Relaxed structures from a DFT study of these cases:
- Mg on Ga's site with added H near the interface of amorphous HfO2 on amorphous InGa3Zn2O8
- Mg on Ga's site near the interface of amorphous HfO2 on amorphous InGa3Zn2O8

They can include metastable forms and reference structures, such as a clean host or a free molecule. Learned potentials proposed many of the starting structures, and made any amorphous part.

A periodic cell (Ga29HHf40In10MgO160Zn20), relaxed in r2SCAN:
261
Lattice="11 0 0 0 11 0 0 0 25.96" pbc="T T T"
O 6.292 8.393 0.01
Ga 0.873 4.853 0.191
O 0.647 1.342 0.376
Ga 1.821 9.36 0.545
O 4.525 5.748 0.731
O 4.283 10.989 0.66
O 0.543 8.054 0.818
O 10.278 5.832 0.948
O 3.455 8.459 0.912
Zn 4.776 1.889 0.985
In 9.755 2.437 1.097
O 7.696 9.97 1.324
Zn 7.291 0.86 1.721
O 1.842 5.507 1.677
O 7.187 5.86 1.707
Zn 7.082 7.969 1.789
In 9.791 9.817 1.824
O 1.047 10.366 1.927
Ga 1.416 1.292 2.131
O 6.229 2.611 2.138
Zn 5.726 4.568 2.082
Ga 4.508 9.77 2.093
O 3.169 2.028 2.178
Ga 0.518 6.771 2.268
O 9.038 7.782 2.316
O 0.602 3.034 2.389
O 9.35 0.859 2.471
O 8.896 3.712 2.546
Ga 8.901 5.595 2.525
In 3.481 6.761 2.466
Zn 2.643 3.841 2.702
O 5.24 8.072 2.861
O 5.775 0.051 2.987
O 1.718 7.847 3.163
O 4.259 4.89 3.373
O 3.346 10.162 3.473
Zn 7.564 2.856 3.631
O 10.595 5.793 3.557
Zn 4.067 1.006 3.702
Ga 1.505 9.657 3.723
Ga 0.185 4.07 3.9
O 10.326 9.631 3.97
O 1.182 0.748 4.055
O 8.172 6.033 4.279
In 10.095 0.79 4.507
In 9.073 7.932 4.468
Ga 6.755 10.636 4.468
O 1.92 4.285 4.564
Ga 5.477 7.856 4.717
O 7.12 8.871 4.673
O 8.029 0.96 4.935
O 3.503 6.889 4.867
O 10.254 2.956 5.029
O 6.615 3.546 5.099
Ga 3.501 5.035 5.17
O 3.696 1.952 5.271
Ga 7.242 5.169 5.569
O 1.642 9.326 5.59
O 5.919 6.418 5.735
O 5.885 0.216 5.983
In 1.927 1.179 6.012
Ga 2.793 8.033 6.104
Zn 5.09 2.861 6.177
O 4.608 8.672 6.346
O 9.752 7.878 6.417
O 10.826 0.301 6.545
Zn 0.017 9.298 6.665
Ga 7.474 1.075 6.776
Ga 10.481 3.363 6.806
O 4.112 4.499 6.842
Ga 4.773 10.351 7.132
O 1.097 2.611 7.293
O 10.55 5.111 7.28
O 7.954 5.171 7.296
Zn 5.686 7.205 7.439
O 3.059 10.981 7.404
O 6.337 2.295 7.58
O 9.124 2.273 7.564
Ga 9.133 6.617 7.613
O 2.097 7.438 7.695
O 8.335 10.713 7.771
Ga 9.945 0.585 8.219
Zn 0.928 5.939 8.215
O 7.428 7.635 8.252
O 0.399 9.81 8.647
O 5.801 10.393 8.638
In 7.742 3.539 8.693
Ga 4.263 4.623 8.772
O 4.603 6.601 8.915
Ga 7.465 9.404 8.891
Ga 2.216 10.274 8.894
Zn 1.833 2.557 8.986
O 10.275 6.955 9.11
Zn 5.473 1.483 9.204
O 3.814 2.827 9.168
Ga 2.906 7.35 9.434
O 2.386 5.432 9.53
O 6.062 4.568 9.61
O 3.508 9.137 9.557
O 1.988 0.702 9.98
Ga 10.705 8.644 9.966
O 9.926 0.974 10.053
O 7.2 1.915 10.062
In 6.422 6.588 10.228
O 8.95 9.352 10.155
O 8.862 4.032 10.474
O 6.424 8.806 10.519
Mg 9.646 5.793 10.582
O 1.386 7.839 10.58
O 1.164 3.037 10.727
Ga 4.864 9.853 10.704
O 4.847 0.676 10.846
Ga 8.317 0.825 11.034
Zn 0.506 0.394 11.133
In 3.3 1.96 11.248
O 8.249 6.893 11.213
Ga 1.838 4.727 11.253
Zn 7.205 3.398 11.496
O 3.506 4.018 11.686
O 0.111 5.257 11.694
Ga 7.941 8.717 11.738
In 10.231 3.111 11.943
O 5.111 6.658 11.863
O 0.102 9.566 11.894
O 7.746 10.568 12.274
O 4.46 9.31 12.409
O 8.258 2.013 12.528
Ga 4.694 5.057 12.529
Ga 1.25 8.06 12.457
H 9.857 7.3 12.647
O 10.904 1.258 12.776
O 2.743 0.889 12.941
O 6.198 4.075 12.904
O 2.174 6.381 12.903
Zn 5.675 8.025 13.206
O 10.591 7.36 13.278
O 1.315 3.624 13.394
Zn 10.285 10.405 13.45
O 7.598 8.102 13.483
Zn 3.452 10.204 13.668
O 9.721 4.178 13.751
Hf 0.364 5.392 13.827
Hf 7.359 0.797 14.087
Hf 1.448 1.821 14.135
O 2.03 8.627 14.129
O 4.363 5.245 14.402
O 5.642 2.022 14.702
Zn 8.41 6.849 14.709
Hf 3.178 6.912 14.748
O 8.881 10.671 14.76
Hf 5.861 4.025 14.975
O 4.903 7.953 14.994
O 0.52 10.909 15.084
O 6.064 10.611 15.276
O 8.341 2.129 15.354
O 7.484 5.104 15.374
O 1.701 5.607 15.398
O 10.129 5.906 15.538
O 2.874 2.32 15.55
O 3.28 10.543 15.558
O 0.104 2.367 15.657
Hf 9.297 3.964 15.792
Hf 9.857 0.853 16.118
Hf 4.565 0.988 16.127
Hf 1.516 9.492 16.172
O 7.794 7.684 16.362
Hf 6.113 8.887 16.471
O 2.621 7.68 16.624
O 10.933 8.117 16.703
O 5.538 4.024 16.968
O 10.994 4.166 17.123
Hf 0.693 6.245 17.073
Hf 1.801 3.037 17.163
O 10.147 10.404 17.511
O 5.937 1.255 17.601
O 8.462 4.372 17.623
O 5.386 7.237 17.591
Hf 6.877 5.744 17.767
Hf 9.121 8.509 17.771
O 9.466 1.878 17.888
O 3.509 1.977 17.928
O 4.925 9.776 17.941
O 7.505 9.768 17.852
O 2.16 10.102 17.908
O 2.211 4.86 18.041
O 1.022 1.757 18.484
Hf 3.633 8.136 18.453
Hf 5.309 2.931 18.756
O 8.221 6.9 18.779
Hf 10.012 3.696 18.912
O 10.736 5.822 18.907
O 1.623 7.563 19.006
Hf 6.404 10.997 19.217
Hf 2.686 0.537 19.319
Hf 10.07 0.454 19.253
O 6.049 4.888 19.365
O 10.117 8.498 19.557
O 3.797 6.532 19.716
O 6.921 2.161 19.777
Hf 1.763 5.664 19.927
O 4.64 0.953 19.995
O 3.24 9.475 20.113
O 8.355 10.847 20.121
O 8.809 4.566 20.243
O 0.775 10.844 20.191
O 0.706 3.922 20.291
O 4.246 3.473 20.423
O 9.849 2.121 20.461
Hf 9.458 6.53 20.469
Hf 0.954 8.82 20.542
O 6.144 9.774 20.927
O 2.369 1.67 21.103
Hf 4.742 5.361 21.16
Hf 7.618 3.272 21.307
O 0.402 6.827 21.283
O 8.074 7.724 21.354
Hf 0.553 2.321 21.531
O 2.641 5.583 21.75
Hf 8.097 9.665 21.818
Hf 4.372 9.069 21.868
O 10.278 9.51 21.938
Hf 4.225 2.035 21.984
O 6.638 4.923 21.963
O 5.303 7.205 22.024
O 2.287 8.453 22.157
O 6.239 2.147 22.502
O 9.131 5.711 22.468
O 4.226 10.986 22.517
O 8.711 2.82 22.95
O 4.252 3.988 22.894
Hf 7.234 6.696 22.952
O 0.476 3.499 23.122
Hf 1.634 6.773 23.081
O 0.438 0.951 23.221
O 7.19 8.733 23.497
O 8.675 10.781 23.503
Hf 10.671 10.17 23.755
Hf 9.655 4.397 23.885
O 3.171 1.732 24.014
O 0.316 8.213 23.963
O 4.281 8.941 24.017
Hf 7.112 2.206 24.414
O 3.109 6.372 24.404
O 0.313 5.801 24.515
O 5.797 5.971 24.461
Hf 3.925 10.879 24.555
O 6.072 0.323 24.691
Hf 1.275 2.193 24.661
O 8.477 6.59 24.731
Hf 4.149 4.489 24.78
O 1.919 10.299 24.943
O 8.024 3.944 25.06
Hf 7.497 9.969 25.159
O 5.426 3.008 25.401
Hf 10.192 7.367 25.403
Hf 4.636 7.466 25.359
O 10.677 3.5 25.526
O 2.334 3.836 25.466
O 9.607 9.426 25.517
Zn 7.199 5.5 25.809
O 8.217 1.289 25.888

A periodic cell (Ga29HHf40In10MgO160Zn20), relaxed in r2SCAN:
261
Lattice="11 0 0 0 11 0 0 0 25.96" pbc="T T T"
O 6.32 8.376 0.003
Ga 0.9 4.83 0.196
O 0.673 1.326 0.381
Ga 1.84 9.349 0.552
O 4.549 5.731 0.737
O 4.307 10.981 0.66
O 0.546 8.059 0.83
O 10.306 5.818 0.945
O 3.476 8.448 0.909
Zn 4.804 1.878 0.994
In 9.776 2.434 1.101
O 7.724 9.958 1.312
Zn 7.318 0.848 1.714
O 1.864 5.502 1.676
O 7.206 5.852 1.71
Zn 7.104 7.963 1.786
In 9.816 9.803 1.82
O 1.074 10.361 1.935
Ga 1.438 1.288 2.135
O 6.253 2.611 2.142
Zn 5.742 4.565 2.094
Ga 4.525 9.767 2.095
O 3.191 2.023 2.181
Ga 0.537 6.764 2.269
O 9.052 7.77 2.325
O 0.622 3.033 2.379
O 9.368 0.852 2.466
Ga 8.916 5.6 2.537
In 3.496 6.759 2.466
O 8.921 3.714 2.553
Zn 2.667 3.835 2.709
O 5.255 8.072 2.859
O 5.795 0.05 2.977
O 1.738 7.847 3.155
O 4.27 4.901 3.384
O 3.368 10.158 3.482
Zn 7.586 2.853 3.637
O 10.613 5.792 3.557
Zn 4.084 1.001 3.71
Ga 1.524 9.654 3.729
Ga 0.194 4.066 3.889
O 10.332 9.635 3.967
O 1.192 0.751 4.055
O 8.191 6.043 4.292
In 10.1 0.79 4.504
In 9.08 7.944 4.48
Ga 6.768 10.652 4.47
O 1.927 4.277 4.561
Ga 5.474 7.881 4.716
O 7.123 8.887 4.681
O 8.03 0.992 4.921
O 3.488 6.903 4.885
O 10.269 2.957 5.025
O 6.628 3.565 5.096
Ga 3.492 5.055 5.173
O 3.699 1.973 5.261
Ga 7.241 5.191 5.572
O 1.636 9.326 5.592
O 5.903 6.427 5.716
O 5.88 0.255 5.964
In 1.918 1.227 6.003
Ga 2.784 8.041 6.13
Zn 5.087 2.896 6.159
O 4.6 8.704 6.34
O 9.749 7.904 6.431
O 10.819 0.323 6.544
Zn 0.021 9.317 6.68
Ga 7.459 1.137 6.764
Ga 10.473 3.4 6.799
O 4.096 4.517 6.846
Ga 4.758 10.396 7.111
O 1.084 2.639 7.296
O 10.538 5.143 7.273
O 7.929 5.216 7.31
O 3.042 0.016 7.391
Zn 5.67 7.232 7.415
O 6.318 2.347 7.575
O 9.105 2.319 7.551
Ga 9.1 6.668 7.64
O 2.073 7.471 7.725
O 8.307 10.767 7.754
Ga 9.924 0.625 8.201
Zn 0.894 5.97 8.246
O 7.393 7.696 8.2
O 0.399 9.825 8.647
O 5.764 10.471 8.628
In 7.73 3.593 8.693
Ga 4.235 4.654 8.767
O 4.566 6.64 8.886
Ga 7.429 9.454 8.855
Ga 2.204 10.309 8.883
Zn 1.833 2.583 8.982
O 10.25 6.957 9.136
Zn 5.429 1.542 9.202
O 3.793 2.873 9.2
Ga 2.869 7.396 9.477
O 6.019 4.587 9.637
O 2.387 5.474 9.558
O 3.485 9.18 9.582
O 1.974 0.735 9.974
O 9.927 1.018 10.03
O 7.176 1.967 10.036
Ga 10.704 8.658 9.967
O 8.932 9.317 10.07
In 6.296 6.637 10.215
O 8.855 4.054 10.498
O 6.384 8.876 10.492
O 1.355 7.856 10.635
O 1.213 3.094 10.729
Mg 9.593 5.863 10.658
Ga 4.837 9.93 10.712
O 4.826 0.758 10.877
Ga 8.313 0.922 11.01
Zn 0.519 0.377 11.137
O 8.089 6.856 11.16
In 3.244 2.005 11.294
Ga 1.844 4.816 11.281
Zn 7.13 3.442 11.469
Ga 7.943 8.695 11.639
O 0.088 5.278 11.691
O 3.462 4.042 11.824
In 10.303 3.143 11.857
O 4.984 6.716 11.867
O -0.001 9.571 11.858
O 7.951 10.576 12.216
O 4.48 9.445 12.441
Ga 1.056 8.078 12.539
O 8.096 2.042 12.55
Ga 4.705 5.099 12.579
O 10.765 1.242 12.707
O 2.558 0.921 12.937
O 2.094 6.39 12.92
O 6.258 4.187 12.96
Zn 5.641 8.093 13.184
Zn 9.852 10.482 13.155
O 0.995 3.597 13.411
H 8.561 4.758 13.36
O 10.515 7.343 13.408
O 7.537 8.238 13.388
O 9.391 4.33 13.619
Zn 3.329 10.251 13.645
Hf 0.328 5.484 13.839
Hf 7.244 0.88 14.095
O 1.992 8.676 14.132
Hf 1.258 1.785 14.203
O 4.352 5.28 14.445
Zn 8.899 7.472 14.51
O 5.471 2.018 14.665
Hf 3.16 6.966 14.736
O 8.763 10.684 14.745
Hf 5.801 4.012 15.037
O 4.897 7.983 14.984
O 0.482 0.024 15.205
O 6.014 10.62 15.302
O 8.096 2.134 15.416
O 10.65 2.42 15.388
O 1.718 5.627 15.371
O 2.663 2.339 15.598
O 7.391 5.037 15.596
O 10.181 5.754 15.61
O 3.215 10.567 15.563
Hf 9.228 3.94 15.876
Hf 9.726 0.815 16.105
Hf 4.555 0.928 16.152
O 7.972 7.822 16.168
Hf 1.457 9.524 16.201
Hf 6.18 8.848 16.412
O 2.641 7.684 16.623
O 10.958 8.041 16.677
O 5.417 3.926 17.008
O 0.097 4.007 17.15
Hf 0.738 6.178 17.07
Hf 1.937 3.045 17.325
O 5.498 7.185 17.538
O 10.22 10.343 17.488
O 5.971 1.193 17.608
O 8.521 4.268 17.711
Hf 6.897 5.641 17.743
Hf 9.161 8.472 17.75
O 7.543 9.725 17.847
O 9.477 1.804 17.908
O 4.962 9.719 17.905
O 2.19 10.041 17.935
O 3.557 1.879 17.952
O 2.307 4.903 18.048
Hf 3.682 8.104 18.424
O 1.054 1.689 18.523
O 8.268 6.833 18.685
Hf 5.354 2.843 18.795
Hf 10.098 3.607 18.939
O 10.792 5.747 18.904
O 1.675 7.53 19.025
Hf 10.144 0.389 19.238
Hf 6.464 10.942 19.212
Hf 2.736 0.45 19.354
O 6.122 4.782 19.372
O 10.161 8.431 19.552
O 3.874 6.5 19.701
O 6.984 2.088 19.793
Hf 1.816 5.646 19.946
O 4.696 0.914 20.009
O 3.311 9.431 20.11
O 8.42 10.785 20.105
O 0.829 10.779 20.219
O 0.815 3.858 20.273
O 8.9 4.507 20.279
O 4.26 3.434 20.428
Hf 9.494 6.486 20.446
O 9.925 2.053 20.467
Hf 0.987 8.765 20.549
O 6.189 9.733 20.921
O 2.421 1.599 21.12
Hf 4.787 5.326 21.159
Hf 7.652 3.241 21.302
O 0.433 6.769 21.288
O 8.095 7.675 21.32
Hf 0.613 2.267 21.539
O 2.7 5.573 21.756
Hf 8.144 9.62 21.805
Hf 4.423 9.031 21.87
O 10.311 9.452 21.943
Hf 4.266 2 21.999
O 6.678 4.894 21.963
O 5.34 7.167 22.027
O 2.326 8.417 22.153
O 6.275 2.122 22.506
O 9.169 5.705 22.48
O 4.275 10.95 22.524
O 8.749 2.792 22.94
O 4.289 3.96 22.898
Hf 7.271 6.668 22.952
O 0.52 3.469 23.115
Hf 1.671 6.746 23.092
O 0.472 0.921 23.228
O 7.22 8.704 23.479
O 8.709 10.748 23.489
Hf 10.703 10.139 23.753
Hf 9.698 4.363 23.867
O 3.207 1.703 24.014
O 0.367 8.19 23.974
O 4.309 8.909 24.02
Hf 7.143 2.19 24.416
O 3.139 6.344 24.412
O 0.344 5.774 24.514
O 5.828 5.946 24.466
Hf 3.957 10.847 24.559
O 6.107 0.3 24.695
Hf 1.311 2.167 24.669
O 8.495 6.6 24.741
Hf 4.183 4.466 24.783
O 1.947 10.284 24.947
O 8.059 3.936 25.041
Hf 7.529 9.941 25.145
O 5.46 2.988 25.403
Hf 10.222 7.341 25.4
Hf 4.666 7.44 25.367
O 10.708 3.48 25.521
O 2.365 3.811 25.471
O 9.636 9.407 25.506
Zn 7.238 5.482 25.813
O 8.251 1.284 25.887

A periodic cell (Ga29HHf40In10MgO160Zn20, charge +1, net moment 1 μB), relaxed in HSE06:
261
Lattice="11 0 0 0 11 0 0 0 25.96" pbc="T T T"
O 6.258 8.436 0.012
Ga 0.866 4.864 0.165
O 0.654 1.363 0.408
Ga 1.807 9.388 0.564
O 4.309 0.01 0.664
O 4.516 5.767 0.73
O 10.285 5.866 0.927
O 0.469 8.138 0.858
O 3.439 8.482 0.908
Zn 4.789 1.91 0.995
In 9.776 2.459 1.114
O 7.743 9.982 1.278
O 1.835 5.537 1.643
Zn 7.321 0.865 1.691
O 7.196 5.873 1.703
Zn 7.088 7.989 1.768
In 9.805 9.815 1.833
O 1.065 10.395 1.961
Ga 1.43 1.312 2.149
O 6.235 2.644 2.145
Zn 5.72 4.602 2.08
Ga 4.513 9.794 2.092
O 3.176 2.053 2.191
Ga 0.525 6.795 2.253
O 0.613 3.049 2.402
In 3.479 6.784 2.445
O 9.018 7.8 2.357
O 9.365 0.87 2.474
O 8.928 3.754 2.549
Ga 8.908 5.642 2.537
Zn 2.634 3.873 2.694
O 5.228 8.098 2.857
O 5.805 0.07 2.976
O 1.744 7.864 3.137
O 4.242 4.943 3.369
O 10.615 5.817 3.537
O 3.367 10.194 3.482
Zn 7.568 2.913 3.61
Zn 4.091 1.04 3.697
Ga 1.538 9.665 3.728
Ga 0.18 4.096 3.89
O 10.305 9.656 3.989
O 1.184 0.769 4.076
O 8.215 6.063 4.306
In 10.105 0.814 4.504
In 9.049 7.977 4.501
Ga 6.772 10.676 4.465
O 1.918 4.302 4.564
Ga 5.451 7.896 4.707
O 7.099 8.91 4.69
O 8.054 0.985 4.947
O 3.493 6.924 4.906
O 10.278 2.991 5.048
O 6.644 3.594 5.104
Ga 3.482 5.077 5.162
O 3.73 1.966 5.288
Ga 7.255 5.219 5.576
O 1.623 9.316 5.587
O 5.932 6.467 5.717
O 5.904 0.275 5.975
In 1.933 1.246 5.982
Ga 2.778 8.051 6.144
Zn 5.115 2.919 6.173
O 4.593 8.726 6.341
O 9.723 7.926 6.463
O 10.824 0.351 6.571
Zn -0.001 9.354 6.657
Ga 7.48 1.141 6.758
Ga 10.519 3.432 6.809
O 4.118 4.546 6.832
Ga 4.76 10.42 7.088
O 1.126 2.653 7.277
O 7.976 5.227 7.301
O 10.589 5.168 7.329
O 3.041 0.018 7.375
Zn 5.698 7.281 7.4
O 6.391 2.368 7.587
O 9.177 2.372 7.618
Ga 9.172 6.631 7.652
O 2.075 7.487 7.747
O 8.336 10.824 7.8
Ga 9.953 0.686 8.23
Zn 0.925 5.971 8.346
O 7.405 7.689 8.28
O 5.779 10.464 8.603
In 7.768 3.627 8.704
Ga 4.315 4.694 8.748
O 0.404 9.838 8.671
Ga 7.446 9.482 8.825
Zn 2.019 2.575 8.883
O 4.601 6.674 8.877
Ga 2.215 10.305 8.86
Zn 5.534 1.555 9.211
O 3.923 2.896 9.154
O 10.202 6.949 9.235
Ga 2.905 7.407 9.466
O 6.1 4.67 9.612
O 2.45 5.506 9.601
O 3.484 9.19 9.605
O 2.004 0.73 9.953
Ga 10.719 8.657 9.96
O 9.98 1.101 10.102
O 7.244 2.022 10.113
O 8.965 9.409 10.071
In 6.341 6.699 10.186
O 8.902 4.12 10.498
O 6.423 8.91 10.479
O 1.412 3.115 10.633
O 1.354 7.838 10.628
Ga 4.862 9.942 10.687
O 4.877 0.755 10.844
Mg 9.619 5.924 10.86
Ga 8.354 0.958 11.098
Zn 0.616 0.282 11.175
In 3.312 1.989 11.25
Ga 1.978 4.83 11.347
O 8.094 6.98 11.305
In 10.505 3.033 11.466
Zn 7.264 3.503 11.548
Ga 7.975 8.883 11.592
O 0.128 5.098 11.682
O 3.606 3.996 11.758
O 5.059 6.662 11.848
O 0.015 9.534 11.91
O 7.845 10.633 12.278
O 4.581 9.422 12.413
Ga 1.07 7.959 12.512
O 8.222 2.088 12.631
Ga 4.793 5.049 12.572
O 10.875 1.317 12.684
O 2.638 0.814 12.84
O 2.126 6.259 12.856
O 6.314 4.157 13.023
Zn 5.633 8.013 13.155
O 7.63 7.991 13.248
O 10.538 7.155 13.28
H 9.068 3.292 13.441
O 1.291 3.555 13.371
Zn 10.225 10.487 13.408
Zn 3.386 10.158 13.61
O 9.548 4.076 13.804
Hf 0.323 5.287 13.817
Hf 7.334 0.834 14.142
Hf 1.439 1.768 14.127
O 2.034 8.558 14.062
O 4.351 5.225 14.418
Zn 9.034 7.261 14.592
Hf 3.158 6.876 14.721
O 5.632 2.015 14.754
O 8.857 10.681 14.761
O 4.915 7.907 14.943
O 0.5 10.861 15.027
Hf 5.81 4.012 15.081
O 6.061 10.579 15.255
O 8.346 2.118 15.405
O 1.674 5.585 15.363
O 2.876 2.264 15.519
O 3.238 10.505 15.504
O 10.13 5.775 15.562
O 0.157 2.311 15.68
O 7.397 5.029 15.68
Hf 9.197 3.966 15.973
Hf 9.875 0.826 16.124
Hf 4.543 0.908 16.143
O 7.991 7.934 16.058
Hf 1.517 9.445 16.15
Hf 6.154 8.832 16.419
O 2.657 7.647 16.589
O 10.953 8.034 16.649
Hf 1.793 2.962 17.149
O 5.417 3.968 17.058
Hf 0.71 6.163 17.084
O 10.979 4.098 17.168
O 5.497 7.172 17.548
O 10.164 10.349 17.477
O 5.931 1.195 17.597
Hf 9.127 8.474 17.729
O 8.456 4.242 17.803
Hf 6.842 5.584 17.83
O 4.907 9.714 17.85
O 9.502 1.821 17.891
O 3.489 1.877 17.895
O 7.48 9.67 17.873
O 2.144 10.049 17.88
O 2.203 4.801 18.006
Hf 3.67 8.068 18.427
O 1.032 1.698 18.492
O 8.257 6.831 18.648
Hf 5.266 2.817 18.808
O 10.773 5.751 18.939
Hf 10.081 3.626 18.997
O 1.661 7.49 18.976
Hf 10.104 0.391 19.24
Hf 6.42 10.944 19.205
Hf 2.689 0.464 19.312
O 6.122 4.715 19.467
O 10.143 8.431 19.523
O 3.841 6.431 19.655
O 6.912 2.073 19.794
Hf 1.793 5.604 19.922
O 4.636 0.915 19.964
O 3.279 9.404 20.067
O 8.376 10.791 20.08
O 0.8 10.766 20.176
O 0.773 3.854 20.318
O 8.895 4.519 20.345
O 4.204 3.434 20.449
O 9.927 2.034 20.454
Hf 9.471 6.513 20.462
Hf 0.969 8.753 20.51
O 6.145 9.754 20.898
O 2.386 1.577 21.105
Hf 4.73 5.332 21.201
Hf 7.534 3.293 21.279
O 0.415 6.788 21.272
O 8.053 7.693 21.307
Hf 0.592 2.242 21.55
O 2.659 5.598 21.745
Hf 8.101 9.637 21.785
Hf 4.384 9.058 21.866
O 10.274 9.459 21.915
Hf 4.209 2.015 22.017
O 6.622 4.938 22.008
O 5.28 7.195 22.003
O 2.294 8.441 22.125
O 6.215 2.166 22.511
O 9.135 5.774 22.528
O 4.257 10.974 22.527
O 8.688 2.822 22.884
O 4.234 3.984 22.908
Hf 7.23 6.713 22.965
O 0.502 3.453 23.119
Hf 1.641 6.779 23.08
O 0.445 0.928 23.243
O 7.133 8.755 23.437
O 8.678 10.751 23.464
Hf 10.664 10.146 23.726
Hf 9.692 4.343 23.813
O 3.18 1.718 24.009
O 0.367 8.222 23.976
O 4.261 8.936 24.01
Hf 7.11 2.244 24.413
O 3.101 6.371 24.41
O 0.302 5.799 24.489
O 5.787 5.996 24.469
Hf 3.948 10.871 24.566
O 6.107 0.339 24.702
Hf 1.289 2.176 24.686
Hf 4.147 4.507 24.79
O 8.415 6.775 24.772
O 8.035 4.014 24.969
O 1.948 10.335 24.977
Hf 7.508 9.947 25.119
O 5.433 3.035 25.406
Hf 10.196 7.373 25.386
Hf 4.624 7.479 25.364
O 10.676 3.504 25.514
O 2.333 3.832 25.464
O 9.617 9.443 25.472
Zn 7.242 5.543 25.795
O 8.235 1.386 25.894
